Relaxed structures from a DFT study of the N vacancy at the threading screw (c-type) dislocation in AlN (P63mc)

They can include metastable forms and reference structures, such as a clean host or a free molecule. Learned potentials proposed many of the starting structures, and made any amorphous part.

The defect in the dipole's cell (Al336N335, charge +2, net moment 1 μB), relaxed in r2SCAN:
671
Lattice="17.0646 -18.8737 2.4891 20.2065 18.8737 -2.4891 0 0 9.9566" pbc="T T T"
N 26.642 11.687 -1.421
N 17.358 11.698 -1.307
N 15.78 14.396 -1.263
N 20.451 11.699 -1.194
N 23.548 11.698 -1.234
N 18.887 14.414 -1.064
Al 14.229 9.887 -1.012
N 21.996 14.407 -1.033
Al 26.668 9.888 -0.882
Al 15.802 7.222 -0.824
Al 25.109 7.201 -0.765
Al 17.346 9.891 -0.757
Al 15.777 12.563 -0.798
N 20.426 17.11 -0.764
Al 18.899 7.193 -0.652
Al 20.452 9.889 -0.651
Al 23.559 9.892 -0.695
Al 25.117 12.583 -0.674
Al 17.348 4.504 -0.566
Al 22.006 7.193 -0.633
Al 18.896 12.584 -0.6
Al 22.006 12.585 -0.564
Al 20.451 4.499 -0.483
Al 23.561 4.499 -0.549
Al 17.323 15.267 -0.454
Al 20.447 15.275 -0.361
N 34.34 1.8 -0.216
N 4.91 4.509 -0.104
Al 1.797 0.885 0.109
Al 4.895 0.886 0.098
N 7.979 4.619 0.096
Al 14.12 -0.922 0.189
Al 26.516 -0.903 0.246
Al 35.955 0.88 0.174
N 31.138 1.802 0.211
N 9.334 2.077 0.171
N 32.833 4.505 0.234
Al 7.939 0.931 0.25
Al 32.816 0.878 0.368
N 9.6 7.213 0.401
Al 15.77 -3.579 0.484
Al 25.07 -3.599 0.509
Al 6.454 3.599 0.483
N 11.159 9.904 0.548
N 11.066 -4.498 0.596
Al 29.517 -1.276 0.613
N 11.16 4.507 0.585
N 29.765 -4.505 0.704
Al 11.065 1.502 0.669
N 29.719 4.518 0.661
Al 12.668 -3.525 0.818
Al 7.98 6.352 0.807
N 12.711 7.21 0.76
Al 26.598 -6.348 0.888
Al 28.069 -3.764 0.935
Al 9.449 3.774 0.881
N 28.187 7.199 0.864
N 14.258 9.911 0.89
N 12.877 1.962 1.032
Al 31.325 3.612 0.959
N 26.632 9.881 1.018
N 7.976 -4.482 1.054
N 28.126 1.871 1.092
N 26.611 4.52 1.094
N 14.285 4.556 1.091
N 15.818 7.216 1.077
N 25.08 7.197 1.133
N 17.359 9.908 1.142
N 15.802 12.616 1.097
Al 11.132 -6.279 1.175
N 9.56 -1.731 1.221
Al 11.119 6.304 1.166
N 18.902 7.186 1.248
N 20.45 9.898 1.25
N 23.54 9.9 1.206
N 25.088 12.599 1.228
Al 9.573 -8.983 1.313
Al 29.73 -6.305 1.29
N 31.19 -1.807 1.318
N 17.35 4.475 1.334
Al 29.78 6.31 1.27
N 21.996 7.185 1.268
Al 12.673 8.997 1.323
N 18.902 12.611 1.298
N 21.994 12.605 1.336
N 4.895 -4.472 1.351
N 20.447 4.473 1.418
N 23.544 4.475 1.352
N 17.344 15.315 1.438
Al 8.016 -6.294 1.548
Al 9.565 -3.612 1.509
N 6.422 -1.771 1.531
Al 29.735 1.128 1.461
N 25.094 1.767 1.527
Al 28.198 3.684 1.532
Al 28.221 8.993 1.457
Al 14.222 11.687 1.496
N 20.443 15.306 1.536
N 15.776 1.748 1.568
Al 12.707 3.681 1.553
Al 14.238 6.343 1.573
Al 26.655 6.322 1.621
Al 15.787 9.005 1.628
Al 31.242 -3.635 1.7
N 3.337 -1.767 1.682
N 34.343 -1.749 1.7
N 18.889 1.768 1.654
N 22 1.769 1.655
Al 25.103 8.991 1.709
Al 26.652 11.657 1.662
Al 17.336 6.296 1.808
Al 23.553 6.295 1.841
Al 18.894 8.988 1.802
Al 22.001 8.989 1.83
Al 17.341 11.686 1.767
Al 23.555 11.686 1.845
Al 15.778 14.37 1.798
Al 6.467 -3.605 1.918
Al 15.775 3.605 1.906
Al 25.105 3.613 1.921
Al 20.445 6.292 1.901
Al 20.449 11.684 1.882
N 17.31 -0.931 1.978
N 20.437 -0.924 1.963
N 23.549 -0.925 1.987
N 1.784 0.925 2.01
N 4.893 0.933 2.003
Al 18.892 14.376 2.012
Al 22.003 14.378 2.044
Al 3.355 -3.598 2.087
N 14.1 -0.976 2.109
N 26.617 -0.915 2.123
N 7.943 0.946 2.115
N 35.933 0.928 2.07
Al 18.886 3.6 2.061
Al 21.996 3.601 2.067
N 18.879 -3.611 2.247
Al 7.879 -0.882 2.224
Al 10.666 -0.709 2.204
Al 14.142 0.945 2.177
Al 26.609 0.937 2.187
N 18.86 -14.378 2.343
N 21.998 -3.608 2.263
Al 4.889 -0.908 2.344
Al 17.321 0.909 2.323
Al 20.437 0.911 2.349
Al 23.543 0.918 2.329
N 32.783 0.943 2.252
Al 20.444 17.068 2.306
N 15.736 -14.382 2.446
N 20.435 -6.293 2.431
N 15.756 -3.618 2.38
N 25.116 -3.601 2.415
Al 1.793 -0.908 2.397
Al 32.752 -0.934 2.371
Al 35.941 -0.91 2.419
N 10.977 1.008 2.435
N 6.47 3.625 2.389
N 17.311 -11.691 2.52
N 20.424 -11.678 2.487
N 18.874 -8.99 2.518
N 21.983 -8.974 2.55
N 17.321 -6.3 2.485
N 23.553 -6.293 2.529
N 23.523 -11.641 2.605
N 15.765 -9.003 2.631
Al 18.874 -1.781 2.65
N 14.198 -11.681 2.7
N 25.105 -8.985 2.734
N 14.209 -6.338 2.685
N 12.638 -3.68 2.723
Al 15.745 -1.767 2.717
Al 21.983 -1.779 2.662
Al 3.349 1.784 2.687
N 9.553 3.703 2.74
N 8.025 6.333 2.707
N 26.659 -6.303 2.79
N 28.203 -3.643 2.798
Al 25.06 -1.766 2.781
Al 6.432 1.789 2.778
Al 34.4 1.768 2.845
N 31.298 3.626 2.848
Al 17.318 -15.294 2.896
Al 20.42 -15.293 2.864
N 12.644 -8.991 2.885
Al 20.431 -4.476 2.901
Al 18.877 -12.595 3.039
N 11.084 -11.676 2.999
Al 17.33 -4.478 2.957
Al 23.534 -4.477 2.986
Al 9.492 1.856 3.046
Al 4.907 4.488 2.972
Al 14.217 -15.295 3.079
Al 15.776 -12.594 3.146
Al 21.971 -12.584 3.082
Al 17.334 -9.897 3.145
Al 20.428 -9.885 3.106
Al 18.882 -7.183 3.065
Al 21.978 -7.174 3.091
N 11.084 -6.3 3.076
Al 27.994 -1.855 3.091
N 11.161 6.285 3.066
Al 23.516 -9.866 3.221
N 9.535 -8.987 3.212
Al 15.791 -7.203 3.189
N 29.781 -6.25 3.195
Al 14.244 -4.535 3.169
Al 7.977 4.527 3.227
N 29.744 6.29 3.171
N 12.712 8.981 3.223
Al 14.231 -9.886 3.327
Al 25.073 -7.191 3.275
Al 26.601 -4.51 3.277
Al 12.725 -1.956 3.308
N 29.706 0.987 3.299
Al 32.897 4.513 3.288
Al 12.677 -12.573 3.396
N 7.955 -6.327 3.449
N 9.421 -3.721 3.378
Al 31.353 1.84 3.355
N 28.155 3.638 3.416
N 28.194 8.984 3.358
N 14.265 11.687 3.392
Al 26.634 -9.875 3.475
Al 12.681 -7.195 3.473
N 12.674 3.529 3.451
N 14.253 6.278 3.468
N 26.63 6.297 3.521
Al 9.567 7.196 3.471
N 15.81 8.984 3.526
Al 11.126 -9.884 3.621
Al 28.187 -7.184 3.594
N 31.31 -3.493 3.601
N 25.087 8.985 3.609
Al 11.125 9.89 3.627
N 26.634 11.67 3.563
Al 11.101 -4.508 3.661
Al 11.076 4.499 3.682
Al 29.779 4.511 3.741
N 17.352 6.271 3.707
N 23.543 6.272 3.742
N 18.907 8.979 3.701
N 22 8.983 3.731
N 17.366 11.686 3.663
N 23.548 11.698 3.745
N 15.828 14.389 3.683
Al 9.568 -7.201 3.833
Al 29.712 -4.489 3.817
N 6.423 -3.573 3.828
N 10.962 -1.371 3.796
N 15.792 3.564 3.797
N 25.09 3.567 3.823
N 20.45 6.273 3.801
Al 12.664 7.191 3.849
N 20.455 11.693 3.784
Al 28.22 7.201 3.938
N 18.907 14.399 3.913
N 22.005 14.405 3.945
N 3.332 -3.569 3.986
N 18.894 3.573 3.959
N 21.995 3.571 3.965
Al 14.227 9.882 3.969
N 7.897 -0.865 4.071
N 14.135 0.867 4.092
N 26.616 0.869 4.05
Al 28.16 1.872 4.063
Al 14.203 4.487 4.145
Al 26.663 9.878 4.101
Al 7.966 -4.589 4.17
Al 9.284 -2.05 4.204
N 4.871 -0.875 4.244
N 17.32 0.877 4.215
N 20.445 0.881 4.247
N 23.555 0.88 4.227
Al 12.471 1.767 4.249
Al 26.647 4.535 4.185
Al 15.779 7.189 4.153
Al 25.102 7.203 4.215
Al 17.343 9.878 4.219
Al 15.795 12.558 4.168
N 20.461 17.106 4.208
N 1.78 -0.877 4.295
N 32.781 -0.863 4.272
N 35.938 -0.873 4.313
Al 18.889 7.185 4.324
Al 22 7.191 4.346
Al 20.45 9.884 4.327
Al 23.556 9.893 4.284
Al 25.118 12.584 4.304
Al 4.9 -4.5 4.429
Al 17.32 4.492 4.409
Al 23.553 4.497 4.43
Al 18.902 12.573 4.378
Al 22.009 12.584 4.414
N 18.908 -1.809 4.549
Al 20.44 4.495 4.495
Al 17.356 15.252 4.519
Al 31.284 -1.875 4.585
N 15.814 -1.824 4.613
N 22.033 -1.804 4.563
N 3.365 1.809 4.588
Al 15.716 1.802 4.588
Al 25.123 1.809 4.631
Al 20.463 15.272 4.614
Al 6.429 -1.805 4.668
N 25.192 -1.794 4.679
Al 34.385 -1.81 4.733
N 6.508 1.811 4.679
Al 18.873 1.806 4.723
Al 21.998 1.807 4.732
N 34.393 1.811 4.749
N 17.306 -15.265 4.795
N 20.421 -15.262 4.765
N 20.456 -4.494 4.802
Al 3.343 -1.806 4.766
N 18.875 -12.579 4.94
N 17.339 -4.506 4.857
N 23.588 -4.49 4.889
N 28.422 -1.777 4.88
N 9.69 1.86 4.903
N 4.933 4.499 4.875
N 14.193 -15.271 4.973
N 15.758 -12.581 5.046
N 21.986 -12.567 4.983
N 17.329 -9.898 5.045
N 20.438 -9.881 5.007
N 18.89 -7.193 4.965
N 22.005 -7.18 4.992
Al 17.356 -0.883 5.049
Al 20.457 -0.882 5.039
N 23.548 -9.867 5.12
N 15.79 -7.23 5.088
N 14.27 -4.614 5.065
N 12.916 -2.072 5.141
Al 23.579 -0.872 5.071
Al 1.812 0.886 5.087
Al 4.929 0.883 5.086
Al 35.978 0.883 5.149
N 8.054 4.518 5.117
Al 17.308 -17.092 5.206
N 14.208 -9.887 5.227
N 25.125 -7.186 5.172
N 26.723 -4.485 5.166
Al 14.312 -0.927 5.215
Al 26.781 -0.884 5.174
Al 8.123 0.926 5.181
N 31.401 1.977 5.212
N 32.886 4.566 5.187
N 12.65 -12.564 5.289
Al 18.896 -3.577 5.326
Al 22.003 -3.576 5.339
Al 18.875 -14.393 5.421
N 26.673 -9.879 5.373
N 12.65 -7.206 5.376
Al 15.797 -3.594 5.446
Al 32.903 0.906 5.362
N 9.611 7.197 5.369
Al 15.776 -14.393 5.523
N 11.093 -9.892 5.521
N 28.245 -7.188 5.49
Al 20.439 -6.275 5.509
Al 25.114 -3.574 5.503
Al 6.476 3.582 5.477
N 11.159 9.886 5.526
Al 17.334 -11.695 5.598
Al 20.427 -11.685 5.565
Al 18.885 -8.984 5.594
Al 21.979 -8.973 5.63
Al 17.343 -6.286 5.559
Al 23.543 -6.276 5.61
N 11.089 -4.5 5.561
Al 11.186 -1.496 5.646
N 11.18 4.503 5.576
Al 23.515 -11.666 5.692
Al 15.797 -9.003 5.711
N 9.538 -7.2 5.734
N 29.826 -4.477 5.702
N 29.747 4.503 5.651
N 12.708 7.193 5.746
Al 14.236 -11.679 5.775
Al 25.084 -8.983 5.811
Al 14.27 -6.346 5.779
Al 9.579 3.53 5.801
Al 8.018 6.295 5.777
N 28.191 7.203 5.838
Al 26.648 -6.286 5.862
Al 12.802 -3.768 5.851
Al 28.22 -3.507 5.874
Al 29.817 1.492 5.945
N 28.087 1.922 5.941
N 14.261 9.887 5.867
Al 12.681 -8.991 5.963
N 9.373 -1.955 6.016
Al 31.423 3.729 5.963
N 14.272 4.487 6.027
N 15.813 7.191 6.049
N 26.644 9.9 6
Al 11.129 -11.677 6.081
Al 11.131 -6.297 6.14
N 7.964 -4.548 6.075
N 26.611 4.535 6.086
N 25.084 7.205 6.114
N 17.369 9.88 6.118
N 15.842 12.547 6.067
N 12.689 1.738 6.19
Al 11.115 6.283 6.156
Al 29.781 6.316 6.245
N 18.907 7.179 6.225
N 22 7.183 6.247
N 20.455 9.893 6.229
N 23.545 9.904 6.184
N 25.101 12.609 6.204
Al 9.575 -8.989 6.29
Al 29.738 -6.286 6.281
N 4.897 -4.468 6.329
N 17.351 4.477 6.312
N 23.553 4.468 6.332
Al 12.675 8.982 6.301
N 18.913 12.597 6.279
N 22.004 12.606 6.314
N 31.38 -1.759 6.425
N 20.453 4.471 6.396
Al 28.228 9.001 6.435
N 17.371 15.293 6.424
Al 9.543 -3.675 6.534
N 25.138 1.74 6.538
N 15.824 1.775 6.492
Al 12.684 3.618 6.482
Al 28.184 3.679 6.506
Al 14.232 6.297 6.527
Al 14.235 11.662 6.465
N 20.46 15.304 6.513
Al 8.011 -6.337 6.551
N 34.448 -1.773 6.637
N 6.473 -1.743 6.564
N 18.907 1.77 6.625
N 22.017 1.765 6.634
Al 26.658 6.333 6.603
Al 15.789 8.984 6.601
Al 26.677 11.69 6.64
Al 31.319 -3.662 6.689
N 3.359 -1.764 6.667
Al 25.111 9.003 6.688
Al 17.362 11.65 6.748
Al 17.339 6.293 6.786
Al 23.559 6.294 6.818
Al 18.902 8.977 6.78
Al 22.008 8.988 6.808
Al 23.567 11.691 6.822
Al 15.844 14.272 6.791
Al 6.474 -3.601 6.897
N 20.464 -0.925 6.94
Al 15.781 3.609 6.883
Al 25.116 3.602 6.9
Al 20.45 6.289 6.879
Al 20.461 11.679 6.861
N 17.356 -0.93 6.955
N 23.593 -0.935 6.966
N 1.806 0.925 6.988
N 4.935 0.934 6.982
Al 18.892 3.6 7.034
Al 22.003 3.598 7.044
Al 18.916 14.365 6.991
Al 22.02 14.379 7.022
N 17.303 -17.066 7.107
Al 3.364 -3.597 7.069
N 26.814 -1.02 7.086
N 14.308 -0.94 7.08
Al 26.699 0.897 7.149
N 35.959 0.925 7.053
N 8.146 0.98 7.101
N 18.894 -3.612 7.227
N 22.01 -3.613 7.239
Al 8.11 -0.942 7.169
Al 11.575 0.723 7.173
Al 14.366 0.887 7.189
N 32.867 0.92 7.247
N 18.873 -14.378 7.322
Al 4.93 -0.906 7.326
Al 30.263 -0.69 7.328
Al 17.358 0.911 7.295
Al 20.452 0.91 7.325
Al 23.563 0.909 7.305
Al 20.472 17.064 7.292
N 15.758 -14.373 7.423
N 20.441 -6.297 7.409
N 15.78 -3.621 7.352
N 25.127 -3.626 7.397
N 11.277 -0.994 7.405
Al 1.819 -0.908 7.376
Al 33.009 -0.918 7.386
Al 36.002 -0.915 7.399
N 6.49 3.621 7.373
N 17.32 -11.687 7.499
N 20.434 -11.683 7.466
N 18.88 -8.992 7.496
N 21.991 -8.986 7.529
N 17.33 -6.303 7.461
N 23.556 -6.301 7.509
N 23.546 -11.675 7.588
N 15.772 -8.997 7.611
Al 18.9 -1.782 7.631
Al 22.005 -1.784 7.636
N 14.214 -11.661 7.675
N 25.106 -9 7.708
N 14.225 -6.326 7.679
N 12.697 -3.696 7.71
Al 15.817 -1.785 7.738
Al 25.123 -1.784 7.718
N 29.848 1.008 7.683
Al 3.373 1.784 7.661
Al 6.502 1.771 7.713
N 9.608 3.684 7.707
N 8.037 6.34 7.669
Al 20.435 -15.295 7.842
N 26.663 -6.339 7.751
N 28.228 -3.693 7.774
Al 34.438 1.784 7.841
Al 17.332 -15.293 7.874
N 12.647 -8.984 7.863
Al 17.343 -4.484 7.932
Al 20.441 -4.48 7.879
N 31.33 3.641 7.85
Al 14.24 -15.279 8.042
Al 18.884 -12.596 8.018
N 11.091 -11.669 7.983
Al 18.888 -7.185 8.043
N 11.089 -6.276 8.041
Al 23.538 -4.484 7.969
Al 12.758 -1.849 8.013
Al 4.917 4.48 7.953
Al 15.785 -12.586 8.123
Al 21.981 -12.595 8.063
Al 17.339 -9.894 8.125
Al 20.432 -9.89 8.085
Al 21.982 -7.183 8.07
N 11.164 6.304 8.057
N 29.742 6.285 8.142
Al 23.525 -9.889 8.197
N 9.54 -8.971 8.191
Al 15.801 -7.199 8.176
Al 25.075 -7.208 8.245
N 29.783 -6.299 8.179
Al 14.273 -4.52 8.196
Al 26.617 -4.549 8.216
Al 8.004 4.538 8.156
N 12.714 8.991 8.201
Al 14.238 -9.874 8.307
Al 28.119 -1.978 8.319
Al 31.369 1.842 8.255
Al 9.52 1.96 8.294
Al 32.918 4.519 8.299
N 28.196 8.984 8.335
Al 12.702 -12.541 8.375
Al 12.684 -7.186 8.447
N 7.996 -6.27 8.446
N 9.575 -3.52 8.432
N 28.188 3.558 8.407
N 12.825 3.726 8.352
N 14.292 6.333 8.428
N 14.261 11.687 8.366
Al 26.634 -9.893 8.45
N 31.438 -3.729 8.544
N 26.644 6.284 8.501
Al 9.567 7.196 8.455
N 15.819 9.003 8.502
Al 11.128 -9.874 8.602
Al 28.184 -7.205 8.574
Al 11.147 4.511 8.641
N 25.094 8.986 8.586
Al 11.12 9.881 8.605
Al 11.174 -4.491 8.658
Al 29.787 4.511 8.724
N 17.364 6.282 8.688
N 23.55 6.272 8.718
N 18.909 8.986 8.682
N 22.002 8.985 8.709
Al 9.585 -7.183 8.823
Al 29.753 -4.533 8.772
N 6.455 -3.559 8.788
N 29.879 -1.455 8.815
N 11.283 1.378 8.772
N 15.822 3.578 8.793
N 25.099 3.561 8.796
N 20.456 6.276 8.779
Al 12.681 7.204 8.816
N 18.911 3.574 8.934
N 22.003 3.572 8.943
Al 28.225 7.201 8.921
N 3.353 -3.569 8.967
N 26.673 0.828 9.044
N 14.346 0.87 9.037
Al 8.048 -4.481 9.128
N 8.116 -0.862 9.084
Al 14.282 4.594 9.143
Al 9.784 -1.761 9.24
N 4.928 -0.873 9.22
N 17.371 0.878 9.195
N 20.457 0.879 9.224
N 23.558 0.875 9.199
Al 28.232 1.838 9.166
Al 12.962 2.055 9.175
Al 26.661 4.517 9.16
N 1.804 -0.879 9.276
N 32.907 -0.912 9.253
N 35.971 -0.882 9.3
Al 4.931 -4.489 9.405
Al 31.513 -2.079 9.398
N 18.872 -1.809 9.532
N 21.982 -1.813 9.535
Al 6.536 -1.798 9.583
N 15.733 -1.809 9.64
N 25.057 -1.828 9.613
N 3.34 1.811 9.56
N 6.434 1.827 9.61
Al 15.818 1.809 9.628
Al 25.128 1.81 9.585
N 20.431 -15.262 9.742
Al 3.381 -1.804 9.737
Al 18.902 1.809 9.709
Al 22.005 1.81 9.709
N 17.314 -15.264 9.774
N 17.311 -4.499 9.835
N 20.434 -4.497 9.78
Al 34.448 -1.834 9.762
N 14.201 -15.265 9.944
N 18.874 -12.578 9.918
N 18.876 -7.191 9.945
N 23.547 -4.507 9.869
N 12.55 -1.856 9.871
N 15.759 -12.577 10.024
N 21.988 -12.575 9.963
N 17.32 -9.89 10.025
N 20.432 -9.884 9.986
N 21.988 -7.188 9.97
Al 17.314 -0.88 10.039
Al 20.424 -0.883 10.018
Al 23.507 -0.879 10.038
N 23.538 -9.879 10.095
N 15.764 -7.2 10.073
N 25.09 -7.226 10.145
N 26.612 -4.611 10.113
N 14.19 -4.516 10.087
Al 17.327 -17.09 10.186
N 14.204 -9.881 10.207
N 27.905 -2.07 10.169
N 12.656 -12.565 10.274
N 12.636 -7.196 10.345
Al 18.875 -3.577 10.304
Al 21.977 -3.58 10.319
Al 18.881 -14.393 10.399
N 26.667 -9.885 10.353
Al 15.782 -14.389 10.5
Al 20.428 -11.688 10.543
N 11.091 -9.889 10.5
N 28.222 -7.204 10.477
Al 17.33 -6.278 10.542
Al 20.427 -6.276 10.487
Al 17.333 -11.69 10.577
Al 18.88 -8.983 10.574
Al 21.973 -8.978 10.606
Al 23.525 -6.289 10.584
Al 23.517 -11.673 10.661
Al 15.786 -8.986 10.691
N 9.541 -7.191 10.72
Al 14.239 -11.673 10.759
Al 25.07 -9.003 10.789
Al 14.229 -6.292 10.751
Al 12.677 -8.981 10.941
Al 11.127 -11.675 11.058
N 17.284 -17.068 12.086
